Relaxed structures from a DFT study of C on Si's site next to O on N's site in Si3N4 (P63/m)

They can include metastable forms, forms that only their symmetry keeps from distorting, and reference structures, such as a clean host or a free molecule. Many lattices were held, and may come from another functional. Learned potentials proposed many of the starting structures, and made any amorphous part.

A supercell with the defect (1 C, 47 N, 1 O and 35 Si atoms, charge -2, net moment 1 μB), relaxed in r2SCAN:
84
Lattice="3.8027 -6.5865 -5.8122 3.8027 6.5865 -5.8122 7.6055 0 5.8122" pbc="T T T"
N 6.215 -2.003 -9.469
N 9.994 -0.228 -9.428
N 6.588 2.188 -9.439
Si 5.373 -1.562 -8.008
Si 10 -1.2 -7.997
N 5.234 0.195 -7.993
Si 7.401 2.701 -7.996
Si 7.802 -2.713 -6.562
N 6.243 -1.97 -6.558
N 9.924 -0.205 -6.561
Si 5.227 1.164 -6.541
Si 9.8 1.525 -6.53
N 6.628 2.185 -6.535
Si 3.606 -3.942 -5.103
N 3.836 -2.229 -5.111
N 8.6 -2.181 -5.096
N 11.343 -2.096 -5.079
Si 5.418 -1.54 -5.105
Si 12.979 -1.524 -5.093
Si 9.962 -1.101 -5.08
N 5.325 0.185 -5.102
N 12.815 0.213 -5.08
N 9.009 1.989 -5.066
Si 7.428 2.679 -5.069
N 4.816 4.399 -5.077
N 7.609 4.396 -5.073
Si 6.212 5.426 -5.085
N 5.169 -4.663 -5.046
C 2.862 1.153 -4.279
N 10.379 -4.381 -3.656
N 2.552 -0.162 -3.703
N 3.85 2.043 -3.684
Si 3.962 3.79 -3.66
Si 6.009 -5.09 -3.622
N 7.602 -4.41 -3.629
Si 7.809 -2.697 -3.637
N 6.23 -1.993 -3.635
N 9.942 -0.178 -3.628
Si 5.294 1.12 -3.634
Si 12.794 1.159 -3.625
Si 9.808 1.548 -3.553
N 6.658 2.165 -3.611
N 11.421 2.205 -3.623
N 10.04 4.626 -3.631
N 5.181 -4.599 -2.175
Si 11.24 -3.916 -2.174
N 3.805 -2.172 -2.179
N 8.599 -2.18 -2.186
N 11.365 -2.164 -2.197
Si 5.406 -1.535 -2.177
Si 2.452 -1.055 -2.207
Si 9.989 -1.133 -2.182
N 5.274 0.184 -2.173
N 4.803 4.34 -2.217
N 7.609 4.384 -2.155
Si 9.197 5.069 -2.175
N 9.039 1.959 -2.104
Si 7.481 2.637 -2.131
Si 2.154 1.538 -0.769
Si 8.983 -5.425 -0.723
N 7.59 -4.403 -0.728
N 10.327 -4.367 -0.716
Si 7.823 -2.689 -0.722
N 6.233 -1.989 -0.716
N 2.417 -0.2 -0.709
N 9.952 -0.237 -0.715
Si 5.152 1.156 -0.736
N 3.777 2.175 -0.708
N 6.498 2.223 -0.748
N 11.476 2.234 -0.737
Si 11.641 3.943 -0.747
N 10.058 4.668 -0.731
Si 9.949 1.472 -0.32
O 8.782 2.385 0.379
N 8.631 -2.183 0.733
Si 5.397 -1.518 0.73
Si 10.062 -1.194 0.711
N 5.219 0.203 0.722
Si 7.274 2.794 0.688
Si 7.827 -2.668 2.186
Si 5.201 1.161 2.173
N 8.649 -2.109 3.606
N 5.212 0.212 3.629
N 8.932 2.048 3.746

A supercell with the defect (1 C, 47 N, 1 O and 35 Si atoms, charge -2, net moment 1 μB), relaxed in HSE06:
84
Lattice="3.8027 -6.5865 -5.8122 3.8027 6.5865 -5.8122 7.6055 0 5.8122" pbc="T T T"
N 6.216 -2.003 -9.47
N 9.993 -0.228 -9.429
N 6.588 2.187 -9.44
Si 5.374 -1.564 -8.009
Si 10.001 -1.201 -7.998
N 5.233 0.194 -7.992
Si 7.4 2.701 -7.997
Si 7.804 -2.715 -6.561
N 6.245 -1.971 -6.559
N 9.926 -0.204 -6.562
Si 5.224 1.163 -6.54
Si 9.8 1.526 -6.529
N 6.627 2.185 -6.535
Si 3.605 -3.941 -5.104
N 3.838 -2.23 -5.112
N 8.602 -2.182 -5.095
N 11.343 -2.096 -5.081
Si 5.419 -1.541 -5.106
Si 12.979 -1.526 -5.094
Si 9.964 -1.1 -5.081
N 5.324 0.184 -5.102
N 12.815 0.211 -5.079
N 9.007 1.988 -5.064
Si 7.426 2.679 -5.069
N 4.817 4.397 -5.077
N 7.609 4.396 -5.074
Si 6.213 5.427 -5.086
N 5.17 -4.661 -5.043
C 2.863 1.15 -4.277
N 10.378 -4.38 -3.656
N 2.557 -0.158 -3.706
N 3.846 2.039 -3.687
Si 3.962 3.787 -3.661
Si 6.009 -5.089 -3.62
N 7.603 -4.41 -3.626
Si 7.812 -2.698 -3.636
N 6.232 -1.992 -3.636
N 9.944 -0.176 -3.63
Si 5.292 1.118 -3.635
Si 12.793 1.158 -3.624
Si 9.809 1.551 -3.552
N 6.657 2.164 -3.611
N 11.422 2.206 -3.622
N 10.04 4.624 -3.632
N 5.18 -4.598 -2.173
Si 11.237 -3.913 -2.173
N 3.805 -2.172 -2.181
N 8.6 -2.179 -2.185
N 11.364 -2.163 -2.199
Si 5.407 -1.537 -2.179
Si 2.455 -1.053 -2.209
Si 9.991 -1.131 -2.184
N 5.27 0.183 -2.173
N 4.802 4.339 -2.218
N 7.609 4.383 -2.156
Si 9.197 5.066 -2.176
N 9.038 1.959 -2.104
Si 7.48 2.637 -2.132
Si 2.153 1.541 -0.765
Si 8.982 -5.427 -0.721
N 7.59 -4.402 -0.727
N 10.325 -4.368 -0.716
Si 7.825 -2.69 -0.721
N 6.234 -1.989 -0.718
N 2.416 -0.199 -0.711
N 9.955 -0.236 -0.717
Si 5.15 1.155 -0.736
N 3.776 2.174 -0.705
N 6.495 2.223 -0.75
N 11.475 2.235 -0.736
Si 11.643 3.943 -0.747
N 10.059 4.667 -0.732
Si 9.948 1.473 -0.318
O 8.776 2.383 0.374
N 8.633 -2.181 0.734
Si 5.397 -1.52 0.729
Si 10.065 -1.192 0.709
N 5.219 0.202 0.723
Si 7.271 2.795 0.685
Si 7.829 -2.668 2.186
Si 5.2 1.16 2.175
N 8.651 -2.108 3.606
N 5.212 0.21 3.63
N 8.929 2.054 3.753

A supercell with the defect (1 C, 47 N, 1 O and 35 Si atoms, charge -2, net moment 1 μB), relaxed in PBEsol:
84
Lattice="3.8027 -6.5865 -5.8122 3.8027 6.5865 -5.8122 7.6055 0 5.8122" pbc="T T T"
N 6.227 -2.006 -9.471
N 9.996 -0.216 -9.427
N 6.575 2.187 -9.442
Si 5.379 -1.581 -8.01
Si 10.007 -1.193 -7.997
N 5.229 0.18 -7.992
Si 7.383 2.706 -7.997
Si 7.819 -2.717 -6.564
N 6.255 -1.978 -6.558
N 9.919 -0.191 -6.565
Si 5.215 1.152 -6.541
Si 9.793 1.541 -6.53
N 6.616 2.182 -6.533
N 5.162 -4.653 -5.051
Si 3.592 -3.939 -5.105
N 3.836 -2.226 -5.111
N 8.614 -2.182 -5.098
N 11.338 -2.086 -5.074
Si 5.425 -1.552 -5.105
Si 12.984 -1.54 -5.095
Si 9.964 -1.083 -5.081
N 5.324 0.175 -5.1
N 12.812 0.2 -5.082
N 9.002 2.002 -5.06
Si 7.412 2.68 -5.067
N 4.831 4.395 -5.076
N 7.607 4.396 -5.072
Si 6.22 5.438 -5.084
C 2.859 1.156 -4.286
N 10.367 -4.385 -3.654
N 2.548 -0.134 -3.708
N 3.831 2.035 -3.688
Si 3.972 3.783 -3.663
Si 6.002 -5.076 -3.622
N 7.602 -4.413 -3.63
Si 7.824 -2.702 -3.639
N 6.238 -2.004 -3.636
N 9.938 -0.162 -3.628
Si 5.285 1.111 -3.633
Si 12.786 1.144 -3.625
N 6.652 2.16 -3.602
N 11.421 2.203 -3.624
N 10.049 4.612 -3.631
Si 9.804 1.565 -3.547
N 5.171 -4.582 -2.176
Si 11.232 -3.918 -2.177
N 3.8 -2.167 -2.182
N 8.61 -2.18 -2.189
N 11.364 -2.167 -2.199
Si 5.411 -1.552 -2.178
Si 9.996 -1.125 -2.186
Si 2.459 -1.036 -2.21
N 5.268 0.171 -2.173
N 4.817 4.335 -2.222
N 7.61 4.381 -2.15
Si 9.204 5.054 -2.175
N 9.044 1.966 -2.08
Si 7.474 2.636 -2.121
Si 2.148 1.554 -0.773
Si 8.976 -5.439 -0.724
N 7.591 -4.404 -0.729
N 10.319 -4.37 -0.722
Si 7.839 -2.693 -0.723
N 6.241 -2.002 -0.717
N 2.42 -0.185 -0.708
N 9.95 -0.225 -0.721
Si 5.143 1.141 -0.734
N 3.777 2.173 -0.706
N 6.489 2.216 -0.743
N 11.474 2.234 -0.744
Si 11.658 3.942 -0.749
N 10.074 4.668 -0.732
Si 9.937 1.487 -0.328
O 8.786 2.428 0.388
N 8.643 -2.18 0.732
Si 5.402 -1.535 0.73
Si 10.069 -1.18 0.707
N 5.216 0.187 0.723
Si 7.257 2.804 0.692
Si 7.843 -2.672 2.186
Si 5.192 1.147 2.173
N 8.664 -2.103 3.604
N 5.206 0.198 3.627
N 8.944 2.06 3.716

A supercell with the defect (1 C, 47 N, 1 O and 35 Si atoms, charge -2, net moment 1 μB), relaxed in RPBE:
84
Lattice="3.8027 -6.5865 -5.8122 3.8027 6.5865 -5.8122 7.6055 0 5.8122" pbc="T T T"
N 6.227 -2.003 -9.47
N 9.991 -0.217 -9.428
N 6.578 2.186 -9.441
Si 5.379 -1.577 -8.01
Si 10.004 -1.192 -7.997
N 5.235 0.182 -7.993
Si 7.387 2.706 -7.997
Si 7.816 -2.717 -6.564
N 6.254 -1.977 -6.559
N 9.913 -0.193 -6.565
Si 5.22 1.154 -6.542
Si 9.793 1.539 -6.53
N 6.621 2.181 -6.534
N 5.159 -4.656 -5.053
Si 3.593 -3.936 -5.105
N 3.834 -2.221 -5.11
N 8.609 -2.18 -5.098
N 11.339 -2.087 -5.075
Si 5.425 -1.549 -5.106
Si 12.984 -1.536 -5.094
Si 9.961 -1.085 -5.082
N 5.337 0.177 -5.102
N 12.818 0.203 -5.081
N 9.003 1.999 -5.06
Si 7.415 2.681 -5.068
N 4.827 4.399 -5.077
N 7.607 4.398 -5.073
Si 6.217 5.438 -5.084
C 2.866 1.152 -4.29
N 10.372 -4.389 -3.653
N 2.526 -0.137 -3.702
N 3.839 2.039 -3.68
Si 3.972 3.786 -3.662
Si 6.001 -5.078 -3.624
N 7.602 -4.414 -3.632
Si 7.821 -2.702 -3.64
N 6.237 -2.002 -3.636
N 9.932 -0.165 -3.628
Si 5.291 1.113 -3.634
Si 12.789 1.147 -3.624
N 6.657 2.159 -3.604
N 11.421 2.203 -3.623
N 10.048 4.617 -3.631
Si 9.803 1.563 -3.546
N 5.171 -4.586 -2.177
Si 11.238 -3.921 -2.178
N 3.8 -2.166 -2.181
N 8.606 -2.178 -2.189
N 11.365 -2.167 -2.199
Si 5.411 -1.549 -2.178
Si 9.993 -1.127 -2.186
Si 2.453 -1.039 -2.208
N 5.276 0.173 -2.174
N 4.813 4.339 -2.221
N 7.61 4.383 -2.151
Si 9.204 5.057 -2.175
N 9.043 1.963 -2.08
Si 7.476 2.636 -2.123
Si 2.144 1.552 -0.777
Si 8.98 -5.437 -0.724
N 7.591 -4.405 -0.729
N 10.322 -4.37 -0.722
Si 7.836 -2.692 -0.723
N 6.241 -1.998 -0.718
N 2.415 -0.186 -0.708
N 9.94 -0.227 -0.722
Si 5.145 1.143 -0.736
N 3.775 2.172 -0.708
N 6.491 2.217 -0.744
N 11.476 2.234 -0.747
Si 11.655 3.943 -0.749
N 10.073 4.671 -0.731
Si 9.94 1.483 -0.327
O 8.786 2.408 0.406
N 8.638 -2.178 0.732
Si 5.403 -1.531 0.73
Si 10.062 -1.178 0.71
N 5.223 0.19 0.722
Si 7.258 2.801 0.692
Si 7.84 -2.671 2.186
Si 5.195 1.149 2.173
N 8.658 -2.101 3.605
N 5.212 0.201 3.628
N 8.944 2.046 3.706
